Relaxed point defects in Sr2CN2F2 (P-3m1)

Each is one defect in a periodic cell, named by the atoms that it adds and removes. Nearby atoms may have rearranged, and its site needn't be the most stable one. Unless it was free, the lattice is the bulk crystal's, which may come from another functional.

One interstitial F atom (C9F19N18Sr18, charge +1), loosely relaxed in r2SCAN+rVV10:
64
Lattice="6.0164 -3.4735 -8.3348 0 6.9471 -8.3348 6.0164 3.4735 8.3348" pbc="T T T"
N 6.035 3.464 -15.488
F 6.027 1.118 -13.398
F 4.033 4.627 -13.285
F 8.003 4.625 -13.292
Sr 6.013 1.074 -10.952
Sr 4.109 4.681 -10.697
Sr 7.904 4.683 -10.689
N 5.925 3.096 -9.509
F 6.089 5.657 -9.259
C 2.024 3.47 -8.367
C 5.985 3.207 -8.291
N 4.001 -0.006 -7.152
N 8.046 -0.01 -7.154
N 6.041 3.327 -7.069
N 2.061 3.47 -7.135
N 10.018 3.467 -7.129
N 3.952 6.959 -7.106
N 8.142 6.984 -7.096
Sr 6.03 5.769 -6.072
Sr 6.026 -1.167 -5.887
Sr 4.018 2.297 -5.815
Sr 8.034 2.281 -5.826
Sr 2.003 5.792 -5.846
Sr 10.051 5.796 -5.834
F 10.056 1.136 -5.052
F 6.024 1.136 -4.96
F 1.993 1.153 -5.032
F 4.029 4.636 -5.036
F 8.019 4.632 -5.043
F 6.013 8.065 -5.029
F 6.011 -1.15 -3.488
F 6.016 5.782 -3.467
F 4.016 2.305 -3.361
F 8.02 2.307 -3.382
F 1.982 5.815 -3.371
F 10.034 5.799 -3.383
Sr 1.949 1.177 -2.582
Sr 10.073 1.169 -2.598
Sr 4.016 4.64 -2.556
Sr 6.008 8.08 -2.553
Sr 8.009 4.636 -2.546
Sr 6.014 1.065 -2.397
N 1.977 3.483 -1.282
N 6.004 3.49 -1.265
N 10.032 3.458 -1.281
N 3.994 6.943 -1.259
N 8.004 6.945 -1.264
N 3.785 0.169 -1.217
N 8.233 0.213 -1.208
C 2.003 3.474 -0.051
C 3.866 0.092 0.003
C 8.191 0.127 0.014
C 6.021 3.447 -0.034
C 10.025 3.463 -0.049
C 3.999 6.941 -0.027
N 6.037 3.403 1.199
Sr 6.028 5.761 2.356
Sr 3.997 2.287 2.49
Sr 8.031 2.298 2.528
F 6.006 5.772 4.831
F 3.97 2.297 4.965
F 8.041 2.302 4.981
N 5.989 3.465 7.053
C 6.012 3.464 8.285

One interstitial C atom (C10F18N18Sr18, charge +4), relaxed in r2SCAN+rVV10:
64
Lattice="6.0164 -3.4735 -8.3348 0 6.9471 -8.3348 6.0164 3.4735 8.3348" pbc="T T T"
N 6.808 3.923 -15.55
F 8.029 4.628 -13.787
F 5.948 1.183 -13.326
F 4 4.565 -13.33
Sr 5.937 1.179 -10.824
Sr 3.996 4.554 -10.825
Sr 8.022 4.632 -10.541
N 5.947 3.437 -9.554
C 4.04 -0.015 -8.346
C 2.006 3.507 -8.346
C 5.999 3.468 -8.323
N 8.029 -0.914 -7.218
N 3.234 7.395 -7.213
N 4.024 0 -7.111
N 2.01 3.478 -7.111
N 6.058 3.503 -7.092
N 9.994 3.499 -7.094
N 8.023 6.91 -7.093
Sr 4.034 2.335 -5.949
Sr 8.023 2.432 -5.83
Sr 6.111 5.735 -5.83
Sr 9.93 5.732 -5.827
Sr 5.761 -1.011 -5.682
Sr 2.009 5.486 -5.685
F 2.009 1.158 -5.108
F 6.077 1.204 -4.996
F 9.973 1.206 -4.991
F 4.081 4.659 -4.989
F 6.033 8.039 -4.988
F 8.021 4.636 -4.897
F 3.997 2.308 -3.401
F 8.021 2.352 -3.372
F 6.047 5.777 -3.375
F 9.995 5.774 -3.372
F 6.064 -1.186 -3.316
F 2.003 5.843 -3.316
Sr 2 1.163 -2.768
Sr 6.078 1.209 -2.494
Sr 9.968 1.209 -2.491
Sr 4.088 4.663 -2.489
Sr 6.021 8.026 -2.487
Sr 8.012 4.634 -2.381
N 3.981 0.018 -1.192
N 8.014 0.071 -1.221
N 2.002 3.441 -1.189
N 5.962 3.443 -1.24
N 10.067 3.447 -1.24
N 4.067 6.911 -1.222
N 8.017 7.003 -1.24
C 0.428 0.246 -0.095
C 3.589 0.243 -0.095
C 2.007 2.977 -0.097
C 8.019 0.021 0.01
C 5.986 3.457 -0.011
C 4.025 6.94 0.009
N 6.015 3.474 1.223
C 2.013 1.152 1.363
Sr 8.02 2.293 2.383
Sr 5.998 5.803 2.389
Sr 4.278 2.468 2.648
F 8.021 2.337 4.935
F 6.029 5.78 4.936
F 3.96 2.291 5.013
N 6.043 3.494 7.147

One interstitial C atom (C10F18N18Sr18, charge +3, atomic moments summing to 0.5 μB), loosely relaxed in r2SCAN+rVV10:
64
Lattice="6.0164 -3.4735 -8.3348 0 6.9471 -8.3348 6.0164 3.4735 8.3348" pbc="T T T"
F 8.035 4.625 -13.759
F 5.945 1.174 -13.319
F 4.014 4.573 -13.35
Sr 5.965 1.176 -10.791
Sr 4.002 4.576 -10.84
Sr 8.013 4.633 -10.591
N 5.95 3.464 -9.552
C 2.011 3.476 -8.35
C 5.984 3.485 -8.321
N 0.842 7.363 -7.237
N 3.281 7.365 -7.163
N 3.98 0.025 -7.111
N 2.014 3.445 -7.115
N 6.025 3.508 -7.088
N 10.017 3.494 -7.095
N 8.007 6.936 -7.085
Sr 4.016 2.322 -5.901
Sr 8.024 2.405 -5.87
Sr 9.951 5.748 -5.851
Sr 5.793 -1.024 -5.772
Sr 6.081 5.752 -5.813
Sr 1.996 5.491 -5.714
F 1.998 1.173 -5.035
F 6.069 1.193 -5.016
F 9.981 1.219 -4.991
F 4.062 4.644 -4.968
F 8.017 4.633 -4.956
F 6.032 8.059 -4.976
F 6.067 -1.184 -3.378
F 4.006 2.297 -3.371
F 8.018 2.343 -3.401
F 6.027 5.783 -3.364
F 9.998 5.775 -3.391
F 1.991 5.857 -3.348
Sr 1.974 1.184 -2.638
Sr 6.064 1.193 -2.503
Sr 9.979 1.194 -2.474
Sr 6.012 8.072 -2.461
Sr 4.033 4.648 -2.445
Sr 8.012 4.629 -2.426
N 7.998 0.054 -1.215
N 5.994 3.447 -1.243
N 1.983 3.53 -1.156
N 10.022 3.466 -1.239
N 4.043 6.932 -1.225
N 8.023 6.975 -1.244
N 4.064 -0.033 -1.129
C 0.546 0.386 -0.182
C 1.931 2.751 -0.218
C 8.002 0.025 0.017
C 3.629 0.22 -0.049
C 6.024 3.47 -0.014
C 10.01 3.482 -0.011
C 4.024 6.948 0.006
N 2.064 2.533 1.087
N 6.058 3.495 1.22
C 2.036 1.145 1.376
Sr 8.029 2.323 2.441
Sr 6.009 5.798 2.424
Sr 4.264 2.487 2.61
F 6.003 5.794 4.946
F 3.944 2.295 4.982
F 8.031 2.336 4.969
N 5.965 3.467 7.176

F in place of one Sr atom (C9F19N18Sr17, charge -2, atomic moments summing to 0.7 μB), loosely relaxed in r2SCAN+rVV10:
63
Lattice="6.0164 -3.4735 -8.3348 0 6.9471 -8.3348 6.0164 3.4735 8.3348" pbc="T T T"
N 6.013 2.808 -15.708
F 6.004 0.961 -13.364
F 3.778 4.606 -13.363
F 6.018 3.346 -12.428
Sr 6.002 1.302 -10.953
Sr 4.157 4.621 -11.014
Sr 7.871 4.62 -11.018
N 6.019 3.488 -9.519
C 2.027 3.517 -8.354
C 10.002 3.507 -8.362
C 6.023 3.502 -8.291
N 3.622 0.292 -7.293
N 8.431 0.302 -7.296
N 2.038 3.496 -7.122
N 6.026 3.513 -7.058
N 9.998 3.481 -7.13
N 4.018 6.934 -7.14
N 8.014 6.922 -7.147
Sr 6.013 5.815 -5.896
Sr 4.036 2.347 -5.845
Sr 7.999 2.356 -5.822
Sr 1.896 5.867 -5.766
Sr 10.128 5.873 -5.766
F 2.004 1.173 -4.984
F 10.034 1.181 -4.969
F 4.021 4.665 -4.96
F 8.006 4.664 -4.954
F 2.248 8.08 -5.026
F 6.022 8.119 -4.984
F 6.017 1.436 -4.886
F 6.012 5.825 -3.379
F 6.016 -0.98 -3.283
F 3.976 2.372 -3.338
F 8.056 2.37 -3.33
F 2.162 5.705 -3.308
F 9.856 5.722 -3.32
Sr 2.003 1.166 -2.537
Sr 6.015 1.193 -2.49
Sr 10.047 1.19 -2.512
Sr 4.06 4.643 -2.468
Sr 6.024 8.138 -2.511
Sr 7.976 4.65 -2.447
N 10.105 3.502 -1.356
N 3.972 0.02 -1.272
N 8.061 0.021 -1.277
N 1.889 3.47 -1.339
N 3.996 7 -1.261
N 8.028 7.005 -1.253
N 6.009 3.509 -1.229
C 6.023 10.152 -0.188
C 2.138 3.617 -0.14
C 9.886 3.628 -0.147
C 3.994 0 -0.039
C 8.038 -0.006 -0.045
C 6.012 3.479 0.002
N 6.016 3.449 1.229
Sr 4.021 2.328 2.447
Sr 8.029 2.329 2.423
Sr 6.023 5.745 2.394
F 8.006 2.336 4.938
F 6.024 5.793 4.9
F 4.037 2.346 4.952
N 6.032 3.572 6.967

One F vacancy (C24F47N48Sr48, charge +1), relaxed in r2SCAN+rVV10:
167
Lattice="12.0327 6.9471 0 0 13.8942 0 0 0 16.6697" pbc="T T T"
C 5.999 3.469 0.021
C 0 6.9 0.042
C 4 6.929 0.022
C 8.06 6.966 0.042
C 1.998 10.433 0.022
C 6.034 10.417 0.021
C 3.973 13.914 0.043
C 8.032 13.877 0.023
C 10.034 17.38 0.022
N 2.065 3.507 1.179
N 9.971 10.454 1.181
N 0.002 13.829 1.181
N 5.995 3.465 1.255
N 0 6.886 1.278
N 3.994 6.931 1.257
N 8.075 6.977 1.278
N 2.001 10.442 1.256
N 6.038 10.412 1.255
N 3.96 13.924 1.279
N 8.039 13.878 1.257
N 10.031 17.389 1.257
Sr 0.002 2.316 2.149
Sr 4 2.324 2.496
Sr 2.009 5.774 2.496
Sr 6.019 5.789 2.471
Sr 0 9.258 2.471
Sr 4.011 9.261 2.464
Sr 8.034 9.272 2.497
Sr 1.992 12.741 2.497
Sr 6.014 12.737 2.472
Sr 10.024 12.721 2.496
Sr 8.021 16.208 2.465
Sr 10.042 19.688 2.496
F 3.999 4.622 3.401
F 8.022 4.636 3.375
F 2.001 8.101 3.376
F 6.022 8.101 3.375
F -0.001 11.592 3.401
F 4.013 11.583 3.376
F 8.033 11.57 3.402
F 6.01 15.049 3.375
F 10.033 15.048 3.376
F 1.794 1.281 3.49
F 0.002 4.388 3.489
F 10.244 8.23 3.493
F 1.988 5.819 4.974
F 5.995 5.776 4.964
F 9.991 5.79 4.974
F 8.002 9.231 4.976
F 0.002 9.286 4.965
F 4.013 9.261 4.957
F 2.042 12.736 4.975
F 6.039 12.724 4.966
F 10.045 12.766 4.975
F 4.029 16.177 4.976
F 8.021 16.208 4.956
Sr 3.999 4.622 5.874
Sr 0 4.786 5.934
Sr 9.892 8.027 5.935
Sr 2.01 8.149 5.867
Sr 5.976 8.084 5.867
Sr 0.001 11.592 5.873
Sr 4.048 11.552 5.866
Sr 8.034 11.57 5.875
Sr 2.14 14.973 5.934
Sr 6.056 15.031 5.867
Sr 10.024 15.095 5.866
Sr 7.985 18.499 5.866
N 1.911 3.42 7.01
N 12.031 7.054 7.008
N 10.121 10.366 7.01
N 3.976 6.933 7.111
N 7.951 6.904 7.126
N -0.001 7.026 7.124
N 6.044 10.395 7.111
N 2.013 10.456 7.109
N 4.08 13.852 7.125
N 8.057 13.88 7.111
N 5.99 17.343 7.11
N 10.022 17.403 7.109
C -0.001 0.052 8.247
C 1.958 3.445 8.248
C 10.074 10.391 8.248
C 3.999 6.943 8.345
C 2.009 10.43 8.344
C 6.024 10.409 8.345
C 8.034 13.888 8.345
C 6.009 17.357 8.345
C 10.024 17.377 8.343
C 7.982 6.921 8.36
C -0.001 6.989 8.359
C 4.05 13.868 8.36
N 2.013 3.474 9.477
N 10.02 10.42 9.477
N 0 13.884 9.475
N -0.001 6.95 9.588
N 8.014 6.939 9.59
N 4.02 6.95 9.578
N 2.005 10.405 9.576
N 6.007 10.422 9.578
N 4.018 13.886 9.59
N 8.012 13.895 9.578
N 6.027 17.37 9.578
N 10.027 17.353 9.576
Sr 0 2.312 10.758
Sr 2.014 5.791 10.8
Sr 6.016 5.785 10.831
Sr 0 9.258 10.83
Sr 4.01 9.259 10.833
Sr 8.011 9.263 10.801
Sr 2.006 12.722 10.8
Sr 6.016 12.732 10.831
Sr 10.018 12.737 10.8
Sr 4.021 16.21 10.8
Sr 8.021 16.205 10.833
Sr 10.026 19.669 10.8
F 1.997 1.16 11.658
F -0.001 4.618 11.657
F 4.005 4.622 11.7
F 2.005 8.099 11.72
F 6.016 8.103 11.721
F 10.035 8.105 11.658
F -0.001 11.581 11.696
F 4.009 11.573 11.722
F 8.027 11.569 11.699
F 10.028 15.044 11.721
F 6.015 15.05 11.722
F 8.023 18.521 11.722
F 0 2.313 13.254
F 2.004 5.79 13.286
F 6.024 5.789 13.318
F 4.011 9.256 13.332
F 8.016 9.257 13.288
F 2.008 12.73 13.285
F 6.009 12.736 13.318
F 10.027 12.736 13.287
F 4.016 16.203 13.288
F 8.021 16.204 13.332
F 12.031 16.196 13.316
F 10.024 19.676 13.287
Sr 0 4.633 14.159
Sr 4.017 4.63 14.192
Sr 2.004 8.097 14.221
Sr 6.019 8.102 14.222
Sr 10.023 8.098 14.159
Sr 0 11.566 14.192
Sr 4.007 11.576 14.221
Sr 8.016 11.578 14.192
Sr 2.01 15.046 14.158
Sr 6.013 15.049 14.222
Sr 10.027 15.043 14.221
Sr 8.025 18.522 14.221
N 0 0.008 15.386
N 1.995 3.464 15.384
N 10.038 10.411 15.386
N 6.005 3.474 15.457
N 0 6.919 15.479
N 4.008 6.931 15.459
N 8.042 6.953 15.479
N 1.996 10.422 15.458
N 6.026 10.421 15.457
N 3.99 13.901 15.48
N 8.023 13.878 15.459
N 10.035 17.368 15.459
C 2.035 3.488 16.614
C 10 10.436 16.615
C 0.001 13.86 16.615
